Relaxed surfaces of CdSnCu2S4 (I-42m)

Miller indices refer to the conventional cell with roughly a = 5.6 Å, c = 10.8 Å. A slab's termination, or an adsorbate's site, needn't be the most stable one. Unless it was free, the lattice is the bulk crystal's, which may come from another functional.

A (102) slab with O added as an adsorbate (4 Cd, 8 Cu, 1 O, 16 S and 4 Sn atoms), relaxed in r2SCAN+rVV10 with the first 16 atoms held:
33
Lattice="5.5592 0 0 0 15.518 0 0 0 20.4939" pbc="T T F"
S 1.587 7.592 5.771
S 1.28 4.008 5.946
Sn 2.935 9.693 5.942
S 1.445 15.262 6.066
S 1.329 11.521 6.221
Cd 2.455 2.006 6.569
Cu 2.479 5.757 6.57
Cu 2.444 13.352 6.698
Cd 0.127 7.595 7.803
Cu 0.184 3.66 7.865
S 4.233 5.457 7.939
Cu 0.027 11.368 8.044
S 4.252 13.254 7.966
Sn 0.07 15.271 8.037
S 4.164 9.601 8.131
S 4.355 1.837 8.207
S 1.658 3.491 9.819
S 1.474 11.037 9.763
S 1.438 0.032 10.046
Sn 2.883 5.588 9.978
S 1.551 7.61 10.025
Cu 3.058 9.385 10.133
Cd 2.638 13.283 10.072
Cu 3.099 1.675 10.178
Cd 5.257 3.251 11.387
Cu 5.304 7.573 11.352
Sn 5.524 11.575 11.622
Cu 5.516 14.735 11.655
O 1.065 13.246 11.845
S 4.343 5.584 11.894
S 4.281 1.081 11.986
S 4.348 9.449 11.993
S 3.898 13.316 12.263

A (102) slab with O added as an adsorbate (4 Cd, 8 Cu, 1 O, 16 S and 4 Sn atoms), relaxed in r2SCAN+rVV10 with the first 16 atoms held:
33
Lattice="5.5592 0 0 0 15.518 0 0 0 20.4939" pbc="T T F"
S 1.587 7.592 5.771
S 1.28 4.008 5.946
Sn 2.935 9.693 5.942
S 1.445 15.262 6.066
S 1.329 11.521 6.221
Cd 2.455 2.006 6.569
Cu 2.479 5.757 6.57
Cu 2.444 13.352 6.698
Cd 0.127 7.595 7.803
Cu 0.184 3.66 7.865
S 4.233 5.457 7.939
Cu 0.027 11.368 8.044
S 4.252 13.254 7.966
Sn 0.07 15.271 8.037
S 4.164 9.601 8.131
S 4.355 1.837 8.207
S 1.569 3.513 9.797
Sn 2.822 5.607 9.949
Cu 2.763 9.536 9.858
S 1.369 11.305 9.908
S 1.432 7.636 10.048
Cu 2.966 1.681 10.136
S 1.462 15.4 10.053
Cd 2.959 13.267 10.21
Cu 5.176 7.474 11.302
Cd 5.232 3.355 11.44
Cu 5.28 15.125 11.441
S 4.096 9.372 11.655
S 4.162 5.601 11.954
S 4.062 1.349 12.06
Sn 0.356 11.225 12.215
S 4.408 13.26 12.232
O 3.064 9.383 12.77

A (102) slab (4 Cd, 8 Cu, 16 S and 4 Sn atoms), relaxed in r2SCAN+rVV10 with the first 16 atoms held:
32
Lattice="5.5592 0 0 0 15.518 0 0 0 20.4939" pbc="T T F"
S 1.587 7.592 5.771
S 1.28 4.008 5.946
Sn 2.935 9.693 5.942
S 1.445 15.262 6.066
S 1.329 11.521 6.221
Cd 2.455 2.006 6.569
Cu 2.479 5.757 6.57
Cu 2.444 13.352 6.698
Cd 0.127 7.595 7.803
Cu 0.184 3.66 7.865
S 4.233 5.457 7.939
Cu 0.027 11.368 8.044
S 4.252 13.254 7.966
Sn 0.07 15.271 8.037
S 4.164 9.601 8.131
S 4.355 1.837 8.207
S 1.575 3.514 9.79
Cu 2.805 9.499 9.948
S 1.38 11.263 9.865
Sn 2.849 5.599 9.958
S 1.471 7.613 10.029
Cu 2.957 1.688 10.13
S 1.457 15.409 10.053
Cd 2.903 13.263 10.192
Cu 5.22 7.518 11.296
Cd 5.232 3.338 11.422
Cu 5.261 15.13 11.426
S 4.105 9.347 11.775
S 4.225 5.602 11.927
S 4.047 1.345 12.056
Sn 0.158 11.173 12.064
S 4.369 13.285 12.213

A (102) slab with S added as an adsorbate (4 Cd, 8 Cu, 17 S and 4 Sn atoms), relaxed in r2SCAN+rVV10 with the first 16 atoms held:
33
Lattice="5.5592 0 0 0 15.518 0 0 0 20.4939" pbc="T T F"
S 1.587 7.592 5.771
S 1.28 4.008 5.946
Sn 2.935 9.693 5.942
S 1.445 15.262 6.066
S 1.329 11.521 6.221
Cd 2.455 2.006 6.569
Cu 2.479 5.757 6.57
Cu 2.444 13.352 6.698
Cd 0.127 7.595 7.803
Cu 0.184 3.66 7.865
S 4.233 5.457 7.939
Cu 0.027 11.368 8.044
S 4.252 13.254 7.966
Sn 0.07 15.271 8.037
S 4.164 9.601 8.131
S 4.355 1.837 8.207
S 1.48 3.56 9.781
S 1.412 11.293 9.861
Cu 2.971 1.745 10.01
Sn 2.854 5.557 9.97
S 1.499 7.601 10.038
Cu 2.823 9.523 9.961
S 1.498 15.407 9.975
Cd 2.954 13.274 10.201
Cu 5.23 7.521 11.33
S 4.194 9.421 11.725
Cd 5.337 3.239 11.761
S 4.263 5.56 11.925
Cu 0.234 15.284 11.91
Sn 0.278 11.262 12.14
S 4.534 13.456 12.11
S 3.27 1.465 12.205
S 1.276 1.476 12.956

A (102) slab (4 Cd, 8 Cu, 16 S and 4 Sn atoms), relaxed in HSE06+D4 with the first 16 atoms held:
32
Lattice="5.5592 0 0 0 15.518 0 0 0 20.4939" pbc="T T F"
S 1.587 7.592 5.771
S 1.28 4.008 5.946
Sn 2.935 9.693 5.942
S 1.445 15.262 6.066
S 1.329 11.521 6.221
Cd 2.455 2.006 6.569
Cu 2.479 5.757 6.57
Cu 2.444 13.352 6.698
Cd 0.127 7.595 7.803
Cu 0.184 3.66 7.865
S 4.233 5.457 7.939
Cu 0.027 11.368 8.044
S 4.252 13.254 7.966
Sn 0.07 15.271 8.037
S 4.164 9.601 8.131
S 4.355 1.837 8.207
S 1.551 3.534 9.812
Sn 2.866 5.539 9.945
S 1.522 11.232 9.893
S 1.525 7.551 9.954
S 1.392 15.475 10.047
Cu 3.017 1.721 10.15
Cu 2.922 9.36 10.067
Cd 2.809 13.459 10.069
Cu 5.319 7.413 11.291
Sn 5.285 11.229 11.423
Cd 5.256 3.302 11.492
Cu 5.192 15.288 11.451
S 4.189 5.576 11.919
S 4.218 9.239 11.983
S 4.351 13.281 12.1
S 3.95 1.42 12.194

A (102) slab with O added as an adsorbate (4 Cd, 8 Cu, 1 O, 16 S and 4 Sn atoms), relaxed in HSE06+D4 with the first 16 atoms held:
33
Lattice="5.5592 0 0 0 15.518 0 0 0 20.4939" pbc="T T F"
S 1.587 7.592 5.771
S 1.28 4.008 5.946
Sn 2.935 9.693 5.942
S 1.445 15.262 6.066
S 1.329 11.521 6.221
Cd 2.455 2.006 6.569
Cu 2.479 5.757 6.57
Cu 2.444 13.352 6.698
Cd 0.127 7.595 7.803
Cu 0.184 3.66 7.865
S 4.233 5.457 7.939
Cu 0.027 11.368 8.044
S 4.252 13.254 7.966
Sn 0.07 15.271 8.037
S 4.164 9.601 8.131
S 4.355 1.837 8.207
S 1.677 3.478 9.835
S 1.489 11.021 9.759
Sn 2.895 5.555 9.956
S 1.572 7.554 9.982
Cd 2.638 13.257 10.026
S 1.422 15.5 10.038
Cu 3.099 1.638 10.18
Cu 3.061 9.344 10.159
Cd 5.275 3.212 11.364
Cu 5.339 7.538 11.362
Sn 5.506 11.538 11.544
Cu 5.54 14.684 11.64
O 1.042 13.19 11.836
S 4.328 5.525 11.868
S 4.325 1.013 11.971
S 4.384 9.463 12.025
S 3.912 13.306 12.206
